Relaxed structures: Fd-3m C(111) on F-43m BAs(111)B

7 cells of C(111) on 4 of BAs(111)B, with [12-3] along [10-1]; the film is strained by +1.5% and +1.5% in the plane and −0.1% along its normal. The learned potential PET-MAD placed the film on the substrate, for up to three pairs of terminations. DFT then relaxed up to 6 Å on each side of the interface, with the rest of the substrate held and the rest of the film rigid, and the same atoms of each slab alone.

The strained slab of Fd-3m C(111) alone (C98H7), relaxed in r2SCAN+rVV10:
105
Lattice="6.7606 0 0 -3.3803 5.8548 0 0 0 28" pbc="T T F"
C -0.243 0.693 7.19
C 2.173 1.529 7.19
C 4.588 2.369 7.19
C 0.24 3.203 7.189
C 2.656 4.037 7.19
C -1.689 4.877 7.189
C 0.724 5.713 7.19
C 1.206 0.415 7.457
C 3.622 1.253 7.456
C -0.724 2.087 7.458
C 1.688 2.923 7.458
C 4.105 3.763 7.458
C -0.241 4.597 7.459
C 2.172 5.431 7.457
C 1.203 0.416 9.136
C 3.614 1.249 9.135
C -0.73 2.084 9.137
C 1.688 2.923 9.136
C 4.101 3.761 9.137
C -0.246 4.595 9.137
C 2.169 5.433 9.138
C 2.65 0.133 9.622
C 5.063 0.971 9.623
C 0.72 1.81 9.621
C 3.137 2.644 9.622
C -1.212 3.479 9.621
C 1.203 4.316 9.621
C 3.619 5.155 9.622
C 2.652 0.136 11.175
C 5.067 0.972 11.175
C 0.721 1.809 11.175
C 3.135 2.645 11.175
C -1.211 3.482 11.175
C 1.203 4.318 11.175
C 3.618 5.154 11.175
C -0.245 0.694 11.688
C 2.169 1.53 11.688
C 4.584 2.366 11.688
C 0.238 3.203 11.688
C 2.652 4.039 11.688
C -1.694 4.875 11.688
C 0.72 5.712 11.688
C -0.245 0.694 13.228
C 2.169 1.53 13.228
C 4.584 2.366 13.228
C 0.238 3.203 13.228
C 2.652 4.039 13.228
C -1.694 4.875 13.228
C 0.72 5.712 13.228
C 1.203 0.415 13.742
C 3.618 1.251 13.742
C -0.728 2.087 13.742
C 1.686 2.924 13.742
C 4.101 3.76 13.742
C -0.245 4.597 13.742
C 2.169 5.433 13.742
C 1.203 0.415 15.282
C 3.618 1.251 15.282
C -0.728 2.087 15.282
C 1.686 2.924 15.282
C 4.101 3.76 15.282
C -0.245 4.597 15.282
C 2.169 5.433 15.282
C 2.652 0.136 15.795
C 5.067 0.972 15.795
C 0.721 1.809 15.795
C 3.135 2.645 15.795
C -1.211 3.482 15.795
C 1.203 4.318 15.795
C 3.618 5.154 15.795
C 2.652 0.136 17.33
C 5.067 0.972 17.33
C 0.721 1.809 17.33
C 3.135 2.645 17.33
C -1.211 3.481 17.33
C 1.204 4.318 17.33
C 3.618 5.154 17.33
C -0.245 0.693 17.841
C 2.17 1.53 17.841
C 4.584 2.366 17.841
C 0.238 3.202 17.841
C 2.652 4.039 17.841
C -1.694 4.875 17.841
C 0.721 5.712 17.841
C -0.245 0.693 19.382
C 2.17 1.53 19.382
C 4.584 2.366 19.382
C 0.238 3.202 19.382
C 2.652 4.039 19.382
C -1.694 4.875 19.382
C 0.721 5.712 19.382
C 1.203 0.414 19.864
C 3.618 1.251 19.864
C -0.728 2.087 19.864
C 1.686 2.924 19.864
C 4.101 3.76 19.864
C -0.245 4.596 19.864
C 2.169 5.433 19.864
H 1.204 0.415 20.963
H 3.619 1.251 20.963
H -0.728 2.088 20.963
H 1.687 2.924 20.963
H 4.101 3.76 20.963
H -0.245 4.597 20.963
H 2.17 5.433 20.963

The interface (As32B32C98H7), relaxed in r2SCAN+rVV10:
169
Lattice="6.7606 0 0 -3.3803 5.8548 0 0 0 50.4" pbc="T T F"
As -1.663 2.957 6.739
B -0.207 2.083 8.238
B 3.592 2.073 8.227
B -1.673 4.651 8.29
B 1.708 4.896 8.521
As 3.377 0.029 8.75
As 0.042 0.033 8.75
As 1.701 2.927 8.751
As 5.051 2.939 9.384
B 0.003 0.014 10.955
B 3.379 0.015 10.954
B 1.688 2.916 10.972
B 5.073 2.915 11.303
As 5.07 0.942 11.734
As 1.693 0.97 11.673
As 0.022 3.932 11.73
As 3.355 3.919 11.726
B 1.69 0.976 13.788
B 5.07 0.976 13.788
B 0 3.903 13.788
B 3.38 3.903 13.788
As 0 1.952 14.478
As 3.38 1.952 14.478
As -1.69 4.879 14.478
As 1.69 4.879 14.478
B 0 1.952 16.548
B 3.38 1.952 16.548
B -1.69 4.879 16.548
B 1.69 4.879 16.548
As 0 0 17.238
As 3.38 0 17.238
As -1.69 2.927 17.238
As 1.69 2.927 17.238
B 0 0 19.308
B 3.38 0 19.308
B -1.69 2.927 19.308
B 1.69 2.927 19.308
As 1.69 0.976 19.998
As 5.07 0.976 19.998
As 0 3.903 19.998
As 3.38 3.903 19.998
B 1.69 0.976 22.068
B 5.07 0.976 22.068
B 0 3.903 22.068
B 3.38 3.903 22.068
As 0 1.952 22.758
As 3.38 1.952 22.758
As -1.69 4.879 22.758
As 1.69 4.879 22.758
B 0.049 1.983 24.797
B -1.688 4.821 24.797
B 1.64 4.907 24.797
B 3.38 1.952 24.979
As 0.001 0 25.306
As -1.59 2.891 25.609
As 1.671 3.034 25.608
As -0.082 5.785 25.608
B -0.001 0 27.254
As 4.998 0.68 28.027
As 1.471 1.185 28.028
As 3.671 3.989 28.027
B -1.497 2.712 28.086
B 1.779 3.202 28.089
B -0.283 5.793 28.087
C -0.986 2.803 29.77
C 1.439 3.6 29.771
C -0.46 5.304 29.771
C 5.303 0.31 29.911
C 0.997 1.101 29.913
C 3.836 4.439 29.911
C 3.378 1.954 30.025
C -0.474 1.413 30.339
C -0.004 3.902 30.254
C 2.388 4.736 30.341
C -1.918 5.553 30.343
C 3.858 0.569 30.392
C 1.939 2.228 30.393
C 4.338 3.061 30.395
C 3.854 0.553 31.934
C -0.477 1.408 31.902
C 1.929 2.241 31.935
C 4.353 3.064 31.937
C 0 3.908 31.873
C 2.399 4.737 31.902
C -1.922 5.565 31.903
C 2.41 0.835 32.429
C 4.833 1.671 32.428
C 0.481 2.52 32.416
C 2.895 3.351 32.43
C -1.443 4.179 32.417
C 0.961 5.016 32.418
C 3.379 5.854 32.407
C 6.76 0 33.962
C 2.413 0.837 33.962
C 4.828 1.673 33.962
C 0.482 2.51 33.962
C 2.896 3.346 33.962
C -1.45 4.182 33.962
C 0.965 5.019 33.962
C 5.311 0.279 34.475
C 0.965 1.115 34.475
C 3.379 1.952 34.475
C -0.967 2.788 34.475
C 1.448 3.625 34.475
C 3.862 4.461 34.475
C -0.484 5.298 34.475
C 5.311 0.279 36.015
C 0.965 1.115 36.015
C 3.379 1.952 36.015
C -0.967 2.788 36.015
C 1.448 3.625 36.015
C 3.862 4.461 36.015
C -0.484 5.298 36.015
C 3.862 0.558 36.529
C -0.484 1.394 36.529
C 1.931 2.231 36.529
C 4.345 3.067 36.529
C -0.001 3.904 36.529
C 2.413 4.74 36.529
C -1.933 5.576 36.529
C 3.862 0.558 38.069
C -0.484 1.394 38.069
C 1.931 2.231 38.069
C 4.345 3.067 38.069
C -0.001 3.904 38.069
C 2.413 4.74 38.069
C -1.933 5.576 38.069
C 6.76 0 38.582
C 2.413 0.837 38.582
C 4.828 1.673 38.582
C 0.482 2.51 38.582
C 2.896 3.346 38.582
C -1.45 4.182 38.582
C 0.965 5.019 38.582
C -0.001 0 40.117
C 2.414 0.837 40.117
C 4.828 1.673 40.117
C 0.482 2.51 40.117
C 2.897 3.346 40.117
C -1.449 4.182 40.117
C 0.965 5.019 40.117
C 5.311 0.279 40.628
C 0.965 1.116 40.628
C 3.38 1.952 40.628
C -0.966 2.788 40.628
C 1.448 3.625 40.628
C 3.863 4.461 40.628
C -0.484 5.298 40.628
C 5.311 0.279 42.169
C 0.965 1.115 42.169
C 3.38 1.952 42.169
C -0.966 2.788 42.169
C 1.448 3.625 42.169
C 3.863 4.461 42.169
C -0.484 5.298 42.169
C 3.862 0.558 42.651
C -0.484 1.394 42.651
C 1.931 2.231 42.651
C 4.345 3.067 42.651
C -0.001 3.903 42.651
C 2.414 4.74 42.651
C -1.933 5.576 42.651
H 3.862 0.558 43.75
H -0.484 1.395 43.75
H 1.931 2.231 43.75
H 4.345 3.068 43.75
H -0.001 3.904 43.75
H 2.414 4.74 43.75
H -1.932 5.577 43.75
